Relaxed surfaces of TlLi7Ga8Te16 (P-4)

Miller indices refer to the conventional cell with roughly a = 9.2 Å, c = 11.8 Å. A slab's termination, or an adsorbate's site, needn't be the most stable one. Unless it was free, the lattice is the bulk crystal's, which may come from another functional.

A (100) slab (16 Ga, 14 Li, 32 Te and 2 Tl atoms), relaxed in r2SCAN with the first 32 atoms held:
64
Lattice="9.2942 0 0 0 11.634 0 0 0 30.9193" pbc="T T F"
Te 2.192 10.236 11.838
Te 6.814 4.365 11.871
Li 4.647 0 11.97
Ga 0 0.09 11.97
Li 0 5.707 11.97
Ga 4.647 5.817 11.97
Te 2.48 4.365 12.07
Te 7.102 10.236 12.103
Te 0.066 1.747 13.992
Te 4.747 7.269 14.137
Li 2.304 8.661 14.175
Ga 6.963 8.678 14.244
Ga 2.373 2.956 14.286
Li 6.852 2.973 14.313
Te 4.515 1.398 14.425
Te 9.171 7.23 14.379
Te 2.239 4.404 16.494
Tl 0 0 16.617
Ga 0 5.817 16.617
Li 4.647 5.927 16.617
Te 6.669 9.887 16.551
Ga 4.647 11.544 16.617
Te 7.056 4.404 16.74
Te 2.626 9.887 16.683
Te 4.78 1.398 18.809
Li 2.443 2.973 18.922
Ga 6.921 2.956 18.949
Te 0.123 7.23 18.856
Ga 2.331 8.678 18.99
Te 4.547 7.269 19.097
Li 6.99 8.661 19.06
Te 9.228 1.747 19.243
Tl 9.191 0.743 6.616
Te 2.166 4.211 7.088
Te 6.855 10.106 7.052
Te 2.458 10.108 7.446
Te 7.128 4.233 7.459
Li 4.503 5.52 7.795
Ga 4.792 11.119 7.95
Ga 0.147 5.322 8.005
Te 4.68 1.485 9.604
Li 2.263 2.971 9.586
Li 6.975 8.899 9.557
Ga 6.935 2.872 9.704
Te 0.042 7.306 9.654
Ga 2.286 8.738 9.665
Te 9.157 1.482 9.757
Te 4.543 7.358 9.823
Te 6.831 4.4 21.135
Te 2.214 10.291 21.055
Ga 9.29 0.09 21.287
Te 2.401 4.405 21.346
Ga 4.633 5.829 21.299
Te 7.049 10.304 21.295
Li 4.622 0.119 21.371
Li 9.256 5.854 21.367
Ga 7.158 8.298 22.936
Ga 2.526 2.42 23.002
Li 2.217 8.522 23.148
Li 6.907 2.586 23.197
Te 4.828 7.262 23.488
Te 0.227 1.323 23.589
Te 9.188 7.184 23.807
Te 4.557 1.31 23.878

A (100) slab (16 Ga, 14 Li, 32 Te and 2 Tl atoms), relaxed in r2SCAN with the first 32 atoms held:
64
Lattice="9.2942 0 0 0 11.634 0 0 0 31.0995" pbc="T T F"
Te 2.239 4.404 11.857
Te 6.669 9.887 11.914
Tl 0 0 11.98
Ga 0 5.817 11.98
Li 4.647 5.927 11.98
Te 2.626 9.887 12.045
Ga 4.647 11.544 11.98
Te 7.056 4.404 12.103
Te 4.78 1.398 14.172
Te 0.123 7.23 14.218
Li 2.443 2.973 14.284
Ga 6.921 2.956 14.311
Ga 2.331 8.678 14.353
Li 6.99 8.661 14.422
Te 4.547 7.269 14.46
Te 9.228 1.747 14.605
Te 6.814 4.365 16.527
Te 2.192 10.236 16.494
Li 4.647 0 16.627
Ga 0 0.09 16.627
Li 0 5.707 16.627
Ga 4.647 5.817 16.627
Te 2.48 4.365 16.726
Te 7.102 10.236 16.759
Te 0.066 1.747 18.648
Te 4.747 7.269 18.794
Li 2.304 8.661 18.831
Ga 2.373 2.956 18.942
Ga 6.963 8.678 18.901
Li 6.852 2.973 18.969
Te 9.171 7.23 19.035
Te 4.515 1.398 19.082
Te 6.889 4.165 6.983
Te 2.229 9.981 7.045
Te 2.565 4.225 7.375
Te 7.155 10.084 7.456
Li 9.225 5.408 7.732
Li 4.53 11.334 7.72
Ga 4.872 5.31 7.809
Ga 0.212 11.157 7.861
Te 0.036 1.751 9.104
Te 4.727 7.241 9.499
Li 2.306 8.69 9.466
Ga 2.351 2.933 9.643
Li 6.851 3.052 9.56
Ga 6.958 8.637 9.619
Te 4.532 1.437 9.839
Te 9.196 7.252 9.791
Te 6.886 10.193 21.088
Te 2.188 4.351 21.154
Ga 9.256 5.783 21.242
Te 7.017 4.37 21.323
Li 4.609 5.882 21.32
Te 2.457 10.148 21.261
Ga 4.67 11.621 21.304
Tl 0.04 0.68 21.76
Ga 2.519 8.171 22.924
Li 6.849 8.348 23.118
Ga 7.013 2.731 23.356
Te 4.764 1.391 23.526
Te 0.186 7.136 23.469
Li 2.017 3.021 23.618
Te 4.527 7.056 23.845
Te 8.889 2.432 24.917

A (111) slab (16 Ga, 14 Li, 32 Te and 2 Tl atoms), relaxed in r2SCAN with the first 24 atoms held:
64
Lattice="13.144 0 0 6.572 13.3619 0 0 0 25.1006" pbc="T T F"
Li 9.929 4.356 10.577
Li 3.215 4.26 10.747
Li 6.474 11.137 10.664
Li 13.242 11.067 10.787
Te 5.076 2.241 11.412
Te 11.682 2.308 11.373
Te 14.974 8.922 11.382
Te 8.475 9.308 11.408
Li 3.286 0.12 12.07
Tl 6.572 6.897 12.124
Li 13.144 6.897 12.124
Li 9.858 0.312 12.178
Te 8.382 4.44 12.922
Te 14.786 4.78 13.029
Te 11.541 11.416 12.998
Te 18.046 11.467 12.988
Ga 13.174 2.727 13.496
Ga 6.542 2.688 13.567
Ga 9.899 9.456 13.604
Ga 16.39 9.485 13.552
Te 1.496 0.652 14.226
Te 11.315 7.307 14.242
Te 8.034 0.653 14.304
Te 4.669 7.528 14.56
Te 11.455 1.355 7.308
Te 14.519 8.195 7.339
Te 4.906 1.457 7.357
Te 8.229 8.186 7.427
Te 8.16 3.945 8.447
Te 14.669 3.941 8.424
Te 17.969 10.557 8.404
Ga 7 6.238 8.497
Ga 13.474 6.21 8.53
Te 11.556 10.668 8.46
Ga 16.822 12.845 8.534
Ga 10.308 12.898 8.546
Ga 16.37 8.605 9.145
Ga 13.132 1.965 9.205
Ga 6.592 1.993 9.261
Te 4.575 6.302 9.251
Ga 9.953 8.761 9.296
Te 8.124 13.235 9.855
Te 11.391 6.588 9.973
Te 14.736 13.265 9.962
Ga 9.837 5.207 15.019
Ga 6.497 12.012 15.043
Ga 3.139 5.388 15.135
Ga 13.059 12.005 15.09
Te 11.575 3.224 15.525
Te 4.861 3.339 15.505
Te 14.679 9.927 15.515
Te 8.168 9.961 15.522
Li 3.793 0.813 15.796
Li 10.297 0.797 15.944
Li 13.455 7.429 16.006
Li 7.05 7.482 16.04
Li 17.038 10.252 16.775
Li 6.982 3.771 17.059
Te 8.697 5.731 17.249
Li 10.03 10.848 17.208
Te 18.498 12.421 17.284
Te 11.944 12.608 17.32
Tl 14.167 2.673 17.406
Te 15.09 5.72 17.351

A (112) slab (24 Ga, 21 Li, 48 Te and 3 Tl atoms), relaxed in r2SCAN with the first 32 atoms held:
96
Lattice="13.144 0 0 0 17.5532 0 0 0 25.8467" pbc="T T F"
Te 4.762 10.768 11.556
Li 9.929 8.603 11.834
Li 3.286 4.111 11.865
Te 5.076 6.331 11.934
Te 11.682 6.407 11.919
Te 11.502 10.944 11.866
Ga 3.286 12.902 11.88
Te 4.743 15.119 11.905
Li 9.858 4.257 12.03
Li 3.215 8.457 11.964
Ga 9.858 13.021 12.015
Ga 3.326 17.358 12.002
Ga 9.818 17.403 11.963
Te 4.969 1.856 12.069
Te 11.474 1.907 12.076
Te 11.241 15.224 12.277
Te 8.175 17.22 14.007
Ga 0 1.724 14.125
Ga 6.572 1.724 14.125
Te 1.496 3.911 14.077
Ga 0.03 6.111 14.063
Ga 6.542 6.051 14.117
Te 8.382 7.917 14.079
Li 0 10.5 14.125
Tl 6.572 10.5 14.125
Te 1.829 12.657 14.084
Li 6.474 14.985 14.127
Te 1.67 17.22 14.059
Te 8.034 3.887 14.15
Te 8.475 13.014 14.234
Li 0.098 14.879 14.221
Te 1.642 8.204 14.291
Te 10.353 15.825 6.349
Te 5.429 11.256 7.296
Te 5.035 15.807 7.308
Te 11.26 2.322 7.489
Te 4.851 2.46 7.509
Te 11.758 11.358 7.462
Te 11.565 6.595 7.656
Te 4.998 6.722 7.731
Li 9.866 13.377 7.723
Ga 9.87 0.118 7.866
Li 10.24 9.14 7.985
Li 3.813 13.361 7.982
Ga 3.812 0.178 8.247
Li 3.737 9.304 8.204
Ga 10.228 4.515 8.344
Ga 3.699 4.599 8.349
Tl 12.571 15.272 9.158
Ga 6.523 11.059 9.567
Li 13.057 2.164 9.738
Te 1.537 4.483 9.694
Ga 12.99 11.078 9.662
Li 6.461 15.328 9.656
Li 6.56 2.211 9.769
Te 8.141 4.51 9.816
Ga 0.024 6.712 9.767
Ga 6.617 6.729 9.821
Te 1.433 8.885 9.788
Te 8.091 8.872 9.782
Te 1.657 13.041 9.832
Te 8.244 0.011 9.878
Te 1.802 0.097 9.86
Te 8.178 13.126 9.972
Te 11.552 5.935 16.132
Te 4.91 6 16.212
Te 11.342 10.179 16.205
Te 5.018 1.515 16.254
Te 11.633 1.46 16.266
Ga 9.804 7.926 16.325
Ga 3.258 12.326 16.294
Ga 9.953 12.365 16.307
Te 4.814 14.54 16.326
Li 9.845 16.854 16.27
Li 9.806 3.748 16.395
Li 3.148 3.828 16.387
Te 11.475 14.581 16.397
Li 3.285 16.895 16.389
Ga 3.056 7.937 16.525
Te 4.582 10.142 16.686
Ga 6.975 14.497 17.683
Ga 7.06 1.401 17.821
Ga 0.514 1.379 17.876
Ga 0.407 14.538 17.851
Li 7.051 5.675 18.028
Li 0.326 9.934 18.023
Li 7.006 9.926 18.037
Te 1.704 12.422 18.435
Te 8.31 12.421 18.386
Te 8.093 16.655 18.518
Te 8.63 7.83 18.567
Te 1.771 3.306 18.739
Te 8.348 3.296 18.738
Te 1.56 16.682 18.655
Te 1.855 7.795 18.754
Tl 12.676 5.687 19.199

A (201) slab (24 Ga, 21 Li, 48 Te and 3 Tl atoms), relaxed in r2SCAN with the first 35 atoms held:
96
Lattice="9.2942 0 0 0 25.0556 0 0 0 26.9928" pbc="T T F"
Li 6.99 3.689 11.162
Te 2.239 11.492 11.516
Te 6.814 23.974 11.523
Te 7.056 11.4 11.744
Te 2.48 23.901 11.708
Li 0 0.128 12.113
Ga 4.647 0.231 12.154
Ga 0 12.758 12.154
Li 4.647 12.861 12.195
Te 0.066 20.757 12.521
Te 4.78 7.842 12.551
Te 4.515 20.272 12.795
Te 9.228 8.005 13.083
Li 2.443 9.263 13.239
Ga 2.373 21.77 13.243
Ga 6.921 9.236 13.258
Li 6.852 21.776 13.275
Te 6.669 16.562 13.603
Te 2.192 4.383 13.67
Te 2.626 16.514 13.725
Te 7.102 4.285 13.916
Li 4.647 5.632 14.312
Ga 0 5.716 14.345
Ga 4.647 18.077 14.278
Tl 0 18.16 14.312
Te 4.747 0.775 14.705
Te 0.123 13.24 14.757
Te 9.171 0.649 14.915
Te 4.547 13.187 14.996
Ga 6.963 2.044 15.327
Li 2.304 2.054 15.256
Ga 2.331 14.535 15.419
Li 6.99 14.493 15.477
Te 6.814 9.723 15.838
Te 2.239 22.296 15.831
Te 6.938 12.863 7.008
Te 2.361 0.115 7.221
Te 2.518 12.768 7.35
Te 7.345 0.049 7.462
Li 9.248 13.855 8.118
Te 4.95 21.685 8.093
Li 4.722 1.065 8.237
Te 0.146 9.495 8.239
Ga 4.862 13.524 8.164
Ga 0.323 0.911 8.364
Te 4.543 9.358 8.423
Li 6.998 10.797 8.904
Ga 2.347 10.703 8.992
Li 2.742 23.058 8.969
Te 2.187 18.24 9.101
Ga 6.787 23.08 9.056
Te 6.845 5.81 9.346
Te 2.485 5.829 9.504
Te 6.928 18.323 9.53
Te 9.268 21.891 9.632
Ga 0.019 19.26 9.735
Li 4.389 19.777 9.946
Ga 4.758 7.311 9.982
Tl 9.204 7.329 10.036
Te 4.711 14.891 10.374
Te 0.116 2.403 10.502
Te 4.552 2.409 10.686
Te 9.209 14.899 10.678
Ga 6.938 16.168 10.929
Li 2.323 16.281 10.889
Ga 2.313 3.743 11.099
Te 2.36 9.755 15.99
Te 7.018 22.246 15.995
Ga 0.005 23.585 16.445
Ga 4.627 11.036 16.49
Li 9.187 11.075 16.607
Li 4.584 23.69 16.572
Ga 2.508 7.354 16.857
Te 4.768 18.66 16.883
Ga 7.086 19.875 16.936
Te 0.176 6.191 16.953
Te 4.545 5.953 17.184
Li 6.877 7.404 17.206
Li 2.217 20.027 17.309
Te 9.138 18.564 17.556
Te 6.79 2.64 17.869
Te 2.149 15.251 17.911
Te 2.378 2.451 18.019
Li 4.679 16.1 18.052
Te 7.097 15.004 18.203
Ga 2.422 0.056 18.855
Ga 7.066 12.571 18.936
Li 6.8 0.144 18.951
Li 2.162 12.723 18.975
Te 0.119 23.864 19.031
Te 4.755 11.349 19.072
Ga 4.587 3.813 19.33
Te 4.458 23.754 19.336
Tl 9.235 3.924 19.435
Te 9.126 11.241 19.368
Ga 9.286 16.295 19.539

A (120) slab (48 Ga, 42 Li, 96 Te and 6 Tl atoms), relaxed in r2SCAN with the first 76 atoms held:
192
Lattice="20.7825 0 0 0 23.268 0 0 0 26.8695" pbc="T T F"
Te 19.671 4.404 11.225
Te 19.671 16.038 11.225
Li 14.548 0 11.357
Ga 4.157 0.09 11.357
Li 4.157 5.707 11.357
Ga 14.548 5.817 11.357
Li 14.548 11.634 11.357
Ga 4.157 11.724 11.357
Li 4.157 17.341 11.357
Ga 14.548 17.451 11.357
Te 9.424 4.404 11.488
Te 9.424 16.038 11.488
Te 19.667 9.887 11.656
Te 19.667 21.521 11.656
Te 16.803 1.398 12.336
Te 5.935 1.747 12.319
Te 6.366 7.23 12.324
Te 16.803 13.032 12.336
Te 5.935 13.381 12.319
Te 6.366 18.864 12.324
Ga 11.459 2.956 12.355
Te 16.442 7.269 12.415
Ga 1.08 8.678 12.425
Ga 11.459 14.59 12.355
Te 16.442 18.903 12.415
Ga 1.08 20.312 12.425
Li 0.969 2.973 12.494
Li 11.528 8.661 12.466
Li 0.969 14.607 12.494
Li 11.528 20.295 12.466
Te 13.489 4.365 13.25
Te 3.058 10.236 13.258
Te 13.489 15.999 13.25
Te 3.058 21.87 13.258
Tl 8.313 0 13.435
Ga 8.313 5.817 13.435
Li 18.704 5.927 13.435
Ga 18.704 11.544 13.435
Tl 8.313 11.634 13.435
Ga 8.313 17.451 13.435
Li 18.704 17.561 13.435
Ga 18.704 23.178 13.435
Te 3.137 4.365 13.619
Te 13.568 10.236 13.611
Te 3.137 15.999 13.619
Te 13.568 21.87 13.611
Li 15.657 2.973 14.376
Li 5.098 8.661 14.403
Ga 15.546 8.678 14.445
Li 15.657 14.607 14.376
Li 5.098 20.295 14.403
Ga 15.546 20.312 14.445
Te 20.606 1.398 14.534
Ga 5.167 2.956 14.515
Te 10.26 7.23 14.546
Te 0.184 7.269 14.455
Te 20.606 13.032 14.534
Ga 5.167 14.59 14.515
Te 0.184 18.903 14.455
Te 10.26 18.864 14.546
Te 10.691 1.747 14.55
Te 10.691 13.381 14.55
Te 17.741 9.887 15.213
Te 17.741 21.521 15.213
Te 7.202 4.404 15.382
Te 7.202 16.038 15.382
Li 2.078 0 15.513
Ga 12.47 0.09 15.513
Li 12.47 5.707 15.513
Ga 2.078 5.817 15.513
Li 2.078 11.634 15.513
Ga 12.47 11.724 15.513
Li 12.47 17.341 15.513
Ga 2.078 17.451 15.513
Te 17.737 4.404 15.644
Te 17.737 16.038 15.644
Te 1.255 16.212 7.441
Te 1.076 4.434 7.453
Te 11.5 10.357 7.462
Te 11.423 21.805 7.515
Li 5.804 6.233 7.712
Ga 15.641 12.824 7.861
Li 17.929 16.374 7.882
Li 7.776 22.159 7.88
Te 8.539 1.483 8.045
Ga 5.096 18.528 7.989
Te 8.146 7.438 8.104
Te 19.011 7.417 8.067
Te 18.31 13.382 8.085
Te 18.928 18.948 8.052
Te 18.278 1.55 8.217
Te 7.866 19.192 8.167
Li 15.519 1.547 8.549
Li 13.578 14.326 8.504
Tl 0.183 9.838 8.58
Te 7.709 12.308 8.573
Li 3.187 20.368 8.621
Tl 20.408 22.503 8.611
Ga 2.773 3.332 8.95
Ga 13.35 9.366 8.944
Ga 2.933 15.055 8.925
Ga 13.344 20.962 8.954
Te 15.69 10.268 9.128
Te 5.311 15.988 9.074
Te 15.589 22.019 9.092
Ga 10.42 0.272 9.197
Te 5.115 4.204 9.227
Ga 20.673 5.915 9.299
Ga 20.665 17.546 9.267
Te 15.663 4.381 9.448
Li 10.157 6.124 9.398
Te 5.752 10.505 9.446
Ga 10.104 11.379 9.39
Te 15.582 15.928 9.492
Te 5.303 21.945 9.481
Li 9.965 18.118 9.655
Li 7.398 2.83 10.093
Li 17.53 20.168 10.132
Li 17.671 8.44 10.204
Te 2.152 12.969 10.211
Ga 17.72 2.934 10.311
Te 12.581 7.269 10.253
Ga 7.434 8.48 10.286
Te 12.011 13.025 10.342
Li 7.348 14.551 10.295
Te 12.575 18.841 10.261
Te 2.037 1.298 10.355
Te 12.371 1.534 10.389
Te 1.964 7.333 10.369
Ga 17.736 14.481 10.356
Ga 7.249 20.388 10.399
Te 1.931 18.842 10.45
Te 9.432 21.728 11.152
Te 9.444 9.813 11.359
Te 7.182 21.447 15.51
Te 7.194 10.094 15.718
Te 14.695 7.208 16.419
Te 4.615 1.391 16.528
Ga 19.672 2.847 16.513
Ga 9.377 8.754 16.471
Te 14.589 12.932 16.514
Te 4.255 13.168 16.48
Te 14.662 18.967 16.501
Li 9.278 2.917 16.575
Te 4.051 7.207 16.609
Ga 19.689 14.568 16.558
Te 4.045 18.903 16.617
Ga 9.192 20.114 16.584
Te 14.474 1.335 16.659
Li 19.879 8.534 16.738
Li 19.737 20.074 16.666
Li 9.228 14.464 16.777
Li 6.661 6.484 17.215
Te 1.044 4.294 17.377
Te 11.323 10.311 17.389
Te 0.963 16.015 17.422
Te 10.874 22.139 17.423
Li 6.469 17.758 17.471
Ga 6.522 23.013 17.48
Ga 16.744 5.912 17.603
Te 11.511 15.838 17.643
Ga 16.736 17.549 17.57
Ga 6.206 11.906 17.673
Te 0.936 21.902 17.742
Te 11.315 4.354 17.795
Te 1.037 10.385 17.778
Ga 13.693 3.421 17.944
Ga 3.282 9.328 17.915
Ga 13.853 14.965 17.92
Ga 3.276 21 17.926
Li 13.439 8.735 18.248
Te 8.917 0.674 18.297
Tl 17.001 10.869 18.258
Li 1.107 13.181 18.32
Tl 16.443 21.472 18.289
Li 3.048 2.692 18.366
Te 8.76 7.558 18.703
Te 19.131 13.184 18.653
Te 19.098 1.748 18.785
Te 18.481 7.314 18.818
Te 8.087 13.117 18.824
Te 8.48 19.072 18.765
Te 18.397 19.051 18.802
Ga 11.53 6.894 18.881
Ga 0.985 1.19 19.009
Li 19.48 4.74 18.988
Li 8.85 10.525 18.99
Li 10.822 17.867 19.157
Te 15.371 4.578 19.428
Te 5.203 10.171 19.354
Te 15.55 16.068 19.417
Te 5.126 21.991 19.407
